Relaxed crystal structures

Ba2SrOsO6 (P-1), relaxed in r2SCAN:
{"group": "P-1", "cell": {"a": 5.984, "b": 5.987, "c": 6.06, "alpha": 60.76, "beta": 60.44, "gamma": 89.92}, "sites": [["Ba", "2i", 0.249, 0.7469, 0.5005], ["Sr", "1a", 0, 0, 0], ["Os", "1e", 0.5, 0.5, 0], ["O", "2i", 0.2321, 0.3291, 0.9989], ["O", "2i", 0.2656, 0.2874, 0.4496], ["O", "2i", 0.3378, 0.7766, 0.982]]}

Ra2CaOsO6 (Fm-3m), relaxed in r2SCAN:
{"group": "Fm-3m", "cell": {"a": 8.461}, "sites": [["Ra", "8c", 0.25, 0.25, 0.25], ["Ca", "4a", 0, 0, 0], ["Os", "4b", 0.5, 0.5, 0.5], ["O", "24e", 0.2721, 0, 0]]}

Ba2MgOsO6 (Fm-3m), relaxed in r2SCAN:
{"group": "Fm-3m", "cell": {"a": 8.076}, "sites": [["Ba", "8c", 0.25, 0.25, 0.25], ["Mg", "4a", 0, 0, 0], ["Os", "4b", 0.5, 0.5, 0.5], ["O", "24e", 0.2608, 0, 0]]}
